Relaxed structures from a DFT study of atomic O adsorbed on Ru(0001) precovered with 5.9 O per nm²

They can include metastable forms and reference structures, such as a clean host or a free molecule. Learned potentials proposed many of the starting structures, and made any amorphous part.

A slab (O7Ru64), relaxed in rev-vdW-DF2 with the first 32 atoms held:
71
Lattice="10.8425 0 0 -5.4212 9.3898 0 0 0 20" pbc="T T F"
Ru 0 1.565 6
Ru 2.711 1.565 6
Ru 5.421 1.565 6
Ru 8.132 1.565 6
Ru -1.355 3.912 6
Ru 1.355 3.912 6
Ru 4.066 3.912 6
Ru 6.777 3.912 6
Ru -2.711 6.26 6
Ru 0 6.26 6
Ru 2.711 6.26 6
Ru 5.421 6.26 6
Ru -4.066 8.607 6
Ru -1.355 8.607 6
Ru 1.355 8.607 6
Ru 4.066 8.607 6
Ru 1.355 0.783 8.138
Ru 4.066 0.783 8.138
Ru 6.777 0.783 8.138
Ru 9.487 0.783 8.138
Ru 0 3.13 8.138
Ru 2.711 3.13 8.138
Ru 5.421 3.13 8.138
Ru 8.132 3.13 8.138
Ru -1.355 5.477 8.138
Ru 1.355 5.477 8.138
Ru 4.066 5.477 8.138
Ru 6.777 5.477 8.138
Ru -2.711 7.825 8.138
Ru 0 7.825 8.138
Ru 2.711 7.825 8.138
Ru 5.421 7.825 8.138
Ru 0 1.589 10.298
Ru 2.705 1.59 10.299
Ru 5.425 1.583 10.285
Ru 8.127 1.582 10.285
Ru -1.343 3.903 10.252
Ru 1.358 3.893 10.258
Ru 4.066 3.903 10.253
Ru 6.779 3.89 10.288
Ru -2.703 6.28 10.283
Ru -0.015 6.281 10.302
Ru 2.721 6.279 10.302
Ru 5.409 6.282 10.284
Ru -4.062 8.596 10.262
Ru -1.351 8.59 10.257
Ru 1.36 8.585 10.26
Ru 4.068 8.591 10.258
Ru 6.774 5.51 12.302
Ru 1.353 0.838 12.372
Ru 4.058 0.83 12.363
Ru 9.492 0.833 12.364
Ru 6.776 0.876 12.387
Ru 0.026 3.084 12.446
Ru 2.691 3.087 12.446
Ru 5.511 3.086 12.396
Ru 8.05 3.09 12.393
Ru -1.391 5.526 12.368
Ru 1.353 5.529 12.373
Ru 4.096 5.528 12.369
Ru -2.69 7.783 12.437
Ru -0.005 7.779 12.448
Ru 2.722 7.778 12.447
Ru 5.406 7.784 12.44
O -1.448 3.937 13.571
O 4.168 3.937 13.57
O 1.359 4.021 13.648
O -4.06 8.662 13.599
O -1.347 8.684 13.624
O 1.361 8.681 13.6
O 4.067 8.686 13.624

A slab (O7Ru64), relaxed in rev-vdW-DF2 with the first 32 atoms held:
71
Lattice="10.8425 0 0 -5.4212 9.3898 0 0 0 20" pbc="T T F"
Ru 0 1.565 6
Ru 2.711 1.565 6
Ru 5.421 1.565 6
Ru 8.132 1.565 6
Ru -1.355 3.912 6
Ru 1.355 3.912 6
Ru 4.066 3.912 6
Ru 6.777 3.912 6
Ru -2.711 6.26 6
Ru 0 6.26 6
Ru 2.711 6.26 6
Ru 5.421 6.26 6
Ru -4.066 8.607 6
Ru -1.355 8.607 6
Ru 1.355 8.607 6
Ru 4.066 8.607 6
Ru 1.355 0.783 8.138
Ru 4.066 0.783 8.138
Ru 6.777 0.783 8.138
Ru 9.487 0.783 8.138
Ru 0 3.13 8.138
Ru 2.711 3.13 8.138
Ru 5.421 3.13 8.138
Ru 8.132 3.13 8.138
Ru -1.355 5.477 8.138
Ru 1.355 5.477 8.138
Ru 4.066 5.477 8.138
Ru 6.777 5.477 8.138
Ru -2.711 7.825 8.138
Ru 0 7.825 8.138
Ru 2.711 7.825 8.138
Ru 5.421 7.825 8.138
Ru -0.026 1.568 10.3
Ru 2.728 1.572 10.258
Ru 5.397 1.557 10.297
Ru 8.149 1.57 10.257
Ru -1.368 3.897 10.281
Ru 1.368 3.906 10.252
Ru 4.046 3.9 10.296
Ru 6.788 3.915 10.262
Ru -2.735 6.259 10.282
Ru 0.02 6.269 10.287
Ru 2.693 6.256 10.284
Ru 5.437 6.266 10.257
Ru -4.077 8.589 10.3
Ru -1.347 8.612 10.252
Ru 1.342 8.595 10.284
Ru 4.087 8.614 10.259
Ru -1.386 5.463 12.301
Ru 1.309 0.758 12.371
Ru 4.094 0.82 12.443
Ru 6.732 0.765 12.361
Ru 9.525 0.809 12.446
Ru -0.06 3.136 12.366
Ru 2.763 3.132 12.443
Ru 5.372 3.103 12.369
Ru 8.177 3.133 12.434
Ru 4.025 5.448 12.362
Ru 6.804 5.51 12.437
Ru 1.349 5.568 12.391
Ru -2.739 7.773 12.367
Ru 0.083 7.77 12.393
Ru 2.629 7.778 12.384
Ru 5.468 7.839 12.444
O 2.618 1.507 13.644
O 8.07 1.52 13.621
O 6.731 3.879 13.597
O 1.288 3.98 13.569
O 5.354 6.22 13.622
O -1.325 8.507 13.568
O 4.005 8.565 13.597

A slab (O7Ru64), relaxed in rev-vdW-DF2 with the first 32 atoms held:
71
Lattice="10.8425 0 0 -5.4212 9.3898 0 0 0 20" pbc="T T F"
Ru 0 1.565 6
Ru 2.711 1.565 6
Ru 5.421 1.565 6
Ru 8.132 1.565 6
Ru -1.355 3.912 6
Ru 1.355 3.912 6
Ru 4.066 3.912 6
Ru 6.777 3.912 6
Ru -2.711 6.26 6
Ru 0 6.26 6
Ru 2.711 6.26 6
Ru 5.421 6.26 6
Ru -4.066 8.607 6
Ru -1.355 8.607 6
Ru 1.355 8.607 6
Ru 4.066 8.607 6
Ru 1.355 0.783 8.138
Ru 4.066 0.783 8.138
Ru 6.777 0.783 8.138
Ru 9.487 0.783 8.138
Ru 0 3.13 8.138
Ru 2.711 3.13 8.138
Ru 5.421 3.13 8.138
Ru 8.132 3.13 8.138
Ru -1.355 5.477 8.138
Ru 1.355 5.477 8.138
Ru 4.066 5.477 8.138
Ru 6.777 5.477 8.138
Ru -2.711 7.825 8.138
Ru 0 7.825 8.138
Ru 2.711 7.825 8.138
Ru 5.421 7.825 8.138
Ru 4.072 3.899 10.248
Ru -4.06 8.597 10.248
Ru 0.012 1.578 10.278
Ru 2.698 1.578 10.293
Ru 5.439 1.576 10.324
Ru 8.121 1.586 10.264
Ru -1.366 3.908 10.26
Ru 1.366 3.895 10.279
Ru 6.782 3.894 10.27
Ru -2.701 6.284 10.288
Ru -0.014 6.282 10.283
Ru 2.72 6.262 10.271
Ru 5.406 6.274 10.29
Ru -1.356 8.589 10.254
Ru 1.342 8.607 10.258
Ru 4.076 8.588 10.287
Ru 1.343 5.496 12.292
Ru 4.077 0.819 12.373
Ru 6.796 0.799 12.427
Ru 9.494 0.79 12.353
Ru 1.313 0.87 12.384
Ru 0.104 3.114 12.385
Ru 2.633 3.074 12.391
Ru 5.411 3.106 12.441
Ru -1.328 5.532 12.361
Ru 6.782 5.509 12.356
Ru 4.041 5.567 12.387
Ru -2.7 7.779 12.443
Ru -0.05 7.777 12.43
Ru 2.786 7.762 12.382
Ru 5.337 7.786 12.387
Ru 8.113 3.132 12.485
O -1.211 3.986 13.581
O 3.952 3.955 13.57
O 1.415 8.51 13.576
O -4.168 8.643 13.564
O 8.215 1.491 13.674
O 6.725 4.042 13.662
O -1.371 8.707 13.653

A slab (O7Ru64), relaxed in rev-vdW-DF2 with the first 32 atoms held:
71
Lattice="10.8425 0 0 -5.4212 9.3898 0 0 0 20" pbc="T T F"
Ru 0 1.565 6
Ru 2.711 1.565 6
Ru 5.421 1.565 6
Ru 8.132 1.565 6
Ru -1.355 3.912 6
Ru 1.355 3.912 6
Ru 4.066 3.912 6
Ru 6.777 3.912 6
Ru -2.711 6.26 6
Ru 0 6.26 6
Ru 2.711 6.26 6
Ru 5.421 6.26 6
Ru -4.066 8.607 6
Ru -1.355 8.607 6
Ru 1.355 8.607 6
Ru 4.066 8.607 6
Ru 1.355 0.783 8.138
Ru 4.066 0.783 8.138
Ru 6.777 0.783 8.138
Ru 9.487 0.783 8.138
Ru 0 3.13 8.138
Ru 2.711 3.13 8.138
Ru 5.421 3.13 8.138
Ru 8.132 3.13 8.138
Ru -1.355 5.477 8.138
Ru 1.355 5.477 8.138
Ru 4.066 5.477 8.138
Ru 6.777 5.477 8.138
Ru -2.711 7.825 8.138
Ru 0 7.825 8.138
Ru 2.711 7.825 8.138
Ru 5.421 7.825 8.138
Ru 4.078 8.621 10.246
Ru 0.001 1.545 10.29
Ru 2.719 1.55 10.25
Ru 5.416 1.551 10.254
Ru 8.141 1.555 10.259
Ru -1.365 3.938 10.276
Ru 1.365 3.928 10.28
Ru 4.049 3.914 10.285
Ru 6.787 3.931 10.298
Ru -2.707 6.239 10.252
Ru 2.706 6.245 10.291
Ru 0.001 6.255 10.252
Ru 5.439 6.254 10.258
Ru -4.088 8.617 10.291
Ru -1.344 8.623 10.306
Ru 1.344 8.626 10.294
Ru -0.025 3.14 12.296
Ru 4.067 0.728 12.448
Ru 1.314 0.756 12.377
Ru 6.723 0.774 12.433
Ru 9.552 0.79 12.435
Ru 2.666 3.221 12.388
Ru 5.418 3.174 12.366
Ru 8.157 3.187 12.363
Ru -1.389 5.441 12.443
Ru 1.448 5.45 12.391
Ru 3.996 5.404 12.383
Ru 6.812 5.422 12.434
Ru 2.687 7.841 12.361
Ru -2.723 7.862 12.364
Ru 0.039 7.874 12.375
Ru 5.406 7.874 12.43
O 2.615 1.613 13.58
O 5.392 1.663 13.646
O 8.159 1.653 13.588
O 5.357 6.184 13.576
O 0.097 6.276 13.567
O -2.706 6.369 13.655
O 3.986 8.579 13.661

A slab (O7Ru64), relaxed in rev-vdW-DF2 with the first 32 atoms held:
71
Lattice="10.8425 0 0 -5.4212 9.3898 0 0 0 20" pbc="T T F"
Ru 0 1.565 6
Ru 2.711 1.565 6
Ru 5.421 1.565 6
Ru 8.132 1.565 6
Ru -1.355 3.912 6
Ru 1.355 3.912 6
Ru 4.066 3.912 6
Ru 6.777 3.912 6
Ru -2.711 6.26 6
Ru 0 6.26 6
Ru 2.711 6.26 6
Ru 5.421 6.26 6
Ru -4.066 8.607 6
Ru -1.355 8.607 6
Ru 1.355 8.607 6
Ru 4.066 8.607 6
Ru 1.355 0.783 8.138
Ru 4.066 0.783 8.138
Ru 6.777 0.783 8.138
Ru 9.487 0.783 8.138
Ru 0 3.13 8.138
Ru 2.711 3.13 8.138
Ru 5.421 3.13 8.138
Ru 8.132 3.13 8.138
Ru -1.355 5.477 8.138
Ru 1.355 5.477 8.138
Ru 4.066 5.477 8.138
Ru 6.777 5.477 8.138
Ru -2.711 7.825 8.138
Ru 0 7.825 8.138
Ru 2.711 7.825 8.138
Ru 5.421 7.825 8.138
Ru 2.711 6.272 10.248
Ru 2.723 1.549 10.267
Ru -0.011 1.553 10.268
Ru 5.411 1.565 10.257
Ru 8.147 1.566 10.266
Ru -1.358 3.901 10.255
Ru 1.355 3.927 10.271
Ru 4.072 3.91 10.288
Ru 6.772 3.914 10.257
Ru -2.726 6.272 10.269
Ru 0.018 6.261 10.276
Ru 5.436 6.253 10.292
Ru -4.048 8.598 10.276
Ru -1.36 8.611 10.251
Ru 1.372 8.603 10.339
Ru 4.052 8.619 10.26
Ru 1.354 0.835 12.302
Ru 2.711 3.063 12.311
Ru -1.283 5.405 12.339
Ru 4.034 0.828 12.423
Ru 9.503 0.828 12.418
Ru 8.168 3.123 12.424
Ru 0.038 3.183 12.38
Ru 5.353 3.154 12.437
Ru 1.264 5.444 12.437
Ru 4.082 5.429 12.372
Ru 6.774 5.559 12.387
Ru -2.782 7.766 12.392
Ru 0.02 7.815 12.381
Ru 2.673 7.809 12.436
Ru 5.516 7.798 12.383
Ru 6.787 0.765 12.458
O 6.773 4.033 13.6
O 2.741 6.156 13.605
O -1.394 8.534 13.567
O 4.186 8.569 13.587
O 5.384 1.568 13.674
O 8.17 1.574 13.692
O -0.068 4.647 13.779
